Relaxed surfaces of Y4GeTe3 (Cmmm)

Miller indices refer to the conventional cell with roughly a = 8.7 Å, b = 12.3 Å, c = 4.3 Å. A slab's termination, or an adsorbate's site, needn't be the most stable one. Unless it was free, the lattice is the bulk crystal's, which may come from another functional.

A (201) slab (4 Ge, 12 Te and 16 Y atoms), relaxed in r2SCAN+rVV10:
32
Lattice="8.61 0 0 0.0055 8.61 0 0 0 24.7509" pbc="T T F"
Te 5.376 1.066 7.546
Te 1.069 5.375 7.546
Te 1.057 1.056 7.696
Ge 5.394 5.391 7.768
Y 7.383 3.361 8.004
Y 3.366 7.381 8.004
Y 7.39 7.385 8.003
Y 3.338 3.336 8.13
Y 5.263 1.251 10.748
Y 1.255 5.262 10.748
Y 5.261 5.257 10.682
Y 1.217 1.216 10.947
Ge 3.234 3.232 10.92
Te 7.565 3.255 10.953
Te 3.259 7.563 10.953
Te 7.556 7.551 10.952
Ge 1.14 1.139 13.831
Te 5.42 1.117 13.798
Y 3.158 3.156 13.804
Te 1.121 5.419 13.798
Te 5.434 5.431 13.799
Y 7.722 3.121 14.003
Y 3.125 7.72 14.003
Y 7.73 7.725 14.069
Y 1.036 1.036 16.621
Y 5.602 1.011 16.747
Y 1.014 5.601 16.747
Y 5.6 5.597 16.747
Ge 7.596 7.591 16.983
Te 3.318 3.316 17.055
Te 7.608 3.306 17.205
Te 3.311 7.606 17.205

A (201) slab with Te6Y8 beyond the crystal's formula (6 Ge, 24 Te and 32 Y atoms), relaxed in r2SCAN+rVV10:
62
Lattice="8.61 0 0 -0.011 17.22 0 0 0 24.7509" pbc="T T F"
Te 1.052 11.836 7.394
Te 5.369 7.64 7.513
Te 5.378 16.103 7.489
Te 1.058 3.253 7.565
Te 1.052 16.179 7.705
Ge 5.382 3.232 7.764
Te 1.03 7.565 7.77
Y 3.379 1.226 7.998
Y 7.365 1.23 7.995
Y 7.343 5.28 8.02
Y 3.351 5.307 8.128
Y 3.2 9.754 8.104
Y 7.494 9.794 8.138
Y 3.224 13.933 8.128
Y 7.532 13.937 8.086
Y 5.267 11.946 10.425
Y 1.203 11.957 10.585
Y 1.247 3.363 10.749
Y 5.256 3.37 10.682
Y 5.249 7.403 10.69
Y 5.248 15.943 10.685
Te 3.254 1.046 10.949
Te 7.55 1.056 10.948
Ge 3.224 5.393 10.919
Ge 3.229 13.968 10.889
Y 1.203 15.977 10.941
Te 7.555 5.374 10.983
Y 1.208 7.435 11
Te 7.537 13.962 11.02
Te 3.248 9.696 11.059
Te 7.544 9.66 11.079
Te 5.431 7.497 13.731
Te 1.11 11.762 13.692
Te 5.424 11.799 13.672
Te 1.115 3.193 13.802
Te 5.429 3.182 13.802
Y 3.156 5.482 13.81
Y 3.15 14.024 13.751
Ge 1.134 16.066 13.832
Te 5.413 16.084 13.768
Ge 1.129 7.49 13.862
Y 3.123 0.875 14.002
Y 7.723 0.868 14.069
Y 7.72 5.516 14.066
Y 7.719 14.055 14.061
Y 3.155 9.501 14.166
Y 7.701 9.512 14.326
Y 1.134 7.525 16.622
Y 1.158 11.704 16.647
Y 5.474 11.665 16.613
Y 1.007 16.151 16.623
Y 5.436 7.521 16.665
Y 5.625 16.179 16.73
Y 0.99 3.012 16.753
Y 5.614 3.009 16.756
Ge 7.597 1.006 16.987
Te 3.306 5.279 17.046
Te 3.328 13.894 16.981
Te 3.311 0.985 17.186
Te 7.599 13.818 17.238
Te 7.59 5.355 17.262
Te 3.306 9.622 17.357

A (201) slab with Te6Y4 beyond the crystal's formula (6 Ge, 24 Te and 28 Y atoms), relaxed in r2SCAN+rVV10:
58
Lattice="8.61 0 0 -0.011 17.22 0 0 0 27.4788" pbc="T T F"
Te 5.407 7.105 7.349
Te 1.068 3.236 7.483
Te 1.145 7.708 7.665
Y 7.851 5.558 7.836
Y 3.028 5.47 7.978
Te 3.27 0.972 10.464
Y 5.27 7.415 10.473
Te 3.262 9.725 10.528
Te 7.548 13.981 10.506
Te 7.518 1.008 10.635
Y 1.22 3.251 10.614
Te 7.531 9.733 10.627
Ge 3.264 5.318 10.742
Ge 3.255 13.964 10.724
Y 5.264 3.235 10.828
Te 7.536 5.323 10.765
Y 1.192 7.457 10.802
Y 1.23 11.973 10.812
Y 5.262 11.976 10.82
Y 1.196 15.998 11.03
Y 5.268 15.966 10.957
Y 3.141 5.462 13.645
Te 5.426 7.486 13.552
Y 3.132 0.887 13.655
Te 1.124 3.179 13.739
Te 5.429 3.179 13.739
Ge 1.133 7.486 13.662
Y 3.13 9.499 13.715
Te 1.119 11.789 13.739
Te 5.424 11.789 13.739
Y 3.134 14.076 13.686
Y 7.717 0.895 13.834
Y 7.727 5.47 13.824
Y 7.713 9.501 13.793
Y 7.717 14.079 13.764
Ge 1.104 16.091 13.817
Te 5.422 16.091 13.927
Y 1.041 7.579 16.449
Y 5.58 7.611 16.521
Te 3.323 1.034 16.714
Ge 7.595 1.04 16.737
Y 5.594 3.122 16.651
Y 1.008 11.604 16.667
Y 5.585 11.601 16.659
Y 1.045 16.121 16.677
Te 3.341 5.349 16.844
Ge 7.593 9.613 16.755
Y 1.028 3.106 16.865
Te 3.317 13.844 16.852
Te 7.588 5.385 17.014
Te 3.299 9.596 16.973
Te 7.585 13.852 16.951
Y 5.578 16.162 17.006
Y 7.831 0.887 19.501
Y 3.008 0.8 19.643
Te 1.093 15.869 19.814
Te 1.18 3.121 19.996
Te 5.441 16.472 20.13

A (201) slab with Te6Y4 beyond the crystal's formula (6 Ge, 24 Te and 28 Y atoms), relaxed in r2SCAN+rVV10:
58
Lattice="12.1725 0 0 0 12.1803 0 0 0 24.7509" pbc="T T F"
Te 3.096 1.447 7.535
Te 9.219 7.532 7.602
Te 9.126 1.476 7.661
Te 3.114 7.629 7.674
Ge 0.058 4.502 7.806
Te 6.095 4.541 7.764
Te 0.014 10.673 7.807
Y 9.35 4.567 7.928
Y 0.015 1.66 7.986
Y 2.927 4.554 7.959
Y 0.032 7.437 8.079
Y 2.936 10.599 8.095
Y 6.13 1.604 8.172
Y 9.283 7.608 10.631
Y 3.26 1.451 10.744
Y 0.026 4.695 10.698
Te 6.087 7.612 10.741
Te 9.093 10.634 10.735
Y 8.97 1.478 10.802
Y 2.89 7.551 10.833
Te 0.025 1.483 10.946
Ge 6.121 1.485 10.939
Y 6.094 4.417 10.92
Te 3.058 4.502 10.915
Te 9.144 4.541 10.916
Ge 0.012 7.577 10.897
Y 12.144 10.46 10.953
Te 3.03 10.597 11.044
Y 6.086 10.782 10.981
Te 9.142 7.579 13.707
Te 3.028 1.454 13.835
Te 9.114 1.494 13.835
Y 6.078 1.579 13.831
Ge 6.052 4.511 13.812
Te 12.147 4.513 13.805
Y 6.086 7.394 13.77
Y 0.028 7.716 13.798
Y 3.202 4.517 13.949
Y 9.283 10.625 13.918
Ge 12.161 10.599 13.854
Y 8.912 4.544 14.007
Te 3.08 7.542 14.016
Te 6.085 10.564 14.01
Y 12.146 1.3 14.053
Y 2.89 10.568 14.12
Y 6.042 4.391 16.579
Y 9.237 7.577 16.656
Y 12.141 10.739 16.672
Y 2.822 1.428 16.823
Y 9.246 1.441 16.791
Y 12.158 4.336 16.765
Ge 12.115 1.494 16.945
Te 12.159 7.503 16.944
Te 6.077 1.454 16.987
Te 3.046 4.52 17.09
Te 9.059 10.547 17.077
Te 2.953 10.644 17.149
Te 9.076 4.548 17.216

A (201) slab with Te6Y6 beyond the crystal's formula (6 Ge, 24 Te and 30 Y atoms), relaxed in r2SCAN+rVV10:
60
Lattice="8.61 0 0 -0.011 17.22 0 0 0 24.7509" pbc="T T F"
Te 1.07 3.278 7.574
Te 5.405 7.593 7.613
Te 1.09 11.805 7.568
Te 5.365 16.141 7.621
Te 1.105 16.307 7.738
Ge 5.405 3.245 7.783
Te 1.083 7.529 7.76
Y 3.372 1.247 7.973
Y 7.382 1.219 7.98
Y 7.383 5.281 8.027
Y 3.284 9.717 8.11
Y 7.567 9.695 8.099
Y 3.135 14.078 8.098
Y 3.368 5.308 8.153
Y 5.266 3.364 10.7
Y 5.258 11.928 10.656
Y 1.221 11.975 10.713
Te 7.528 13.944 10.704
Y 5.286 15.984 10.747
Y 1.25 3.369 10.762
Te 3.249 1.056 10.935
Te 7.555 1.085 10.936
Ge 3.244 5.381 10.948
Y 5.263 7.394 10.864
Ge 3.246 13.993 10.851
Y 1.161 16.002 10.93
Te 7.558 5.373 10.976
Y 1.222 7.409 10.996
Te 3.24 9.666 11.028
Te 7.562 9.655 11.023
Te 1.118 11.793 13.723
Te 5.406 11.804 13.728
Te 1.12 3.182 13.816
Te 5.424 3.154 13.815
Y 3.197 5.456 13.821
Y 3.136 14.049 13.755
Ge 1.114 16.077 13.803
Te 5.41 16.085 13.775
Ge 1.113 7.465 13.9
Y 7.705 14.064 13.887
Y 3.119 0.869 13.989
Y 7.682 5.475 14.004
Te 5.44 7.514 14.047
Y 3.137 9.483 14.038
Y 7.713 0.874 14.051
Y 7.71 9.53 14.095
Y 1.074 11.741 16.641
Y 0.99 16.15 16.598
Y 1.223 7.38 16.652
Y 5.401 11.763 16.652
Y 5.585 16.177 16.724
Y 0.997 2.992 16.778
Y 5.597 3.019 16.771
Ge 7.574 0.993 16.968
Te 3.253 5.152 17.013
Te 3.275 13.93 16.991
Te 7.603 5.318 17.13
Te 7.563 13.865 17.138
Te 3.299 0.96 17.177
Te 3.268 9.653 17.183

A (201) slab with Te6Y8 beyond the crystal's formula (2 Ge, 12 Te and 16 Y atoms), relaxed in r2SCAN+rVV10:
30
Lattice="8.61 0 0 0.0055 8.61 0 0 0 24.7509" pbc="T T F"
Te 5.374 1.039 7.434
Te 1.042 5.373 7.434
Te 1.032 1.031 7.789
Y 3.25 3.248 8.126
Y 7.474 3.254 8.094
Y 7.443 7.439 8.136
Y 3.258 7.472 8.094
Y 5.279 5.276 10.387
Y 5.258 1.222 10.61
Y 1.225 5.257 10.61
Ge 3.237 3.235 10.887
Y 1.207 1.206 10.995
Te 7.538 3.252 11.049
Te 3.257 7.535 11.049
Te 7.563 7.558 11.08
Te 5.447 1.12 13.702
Te 1.124 5.446 13.702
Te 5.427 5.423 13.671
Y 3.168 3.166 13.756
Ge 1.138 1.137 13.864
Y 7.727 3.15 14.141
Y 3.155 7.725 14.141
Y 7.711 7.706 14.364
Y 1.124 1.124 16.625
Y 5.547 5.543 16.615
Y 5.51 1.118 16.657
Y 1.122 5.51 16.657
Te 3.343 3.34 16.962
Te 7.611 3.333 17.317
Te 3.338 7.609 17.317
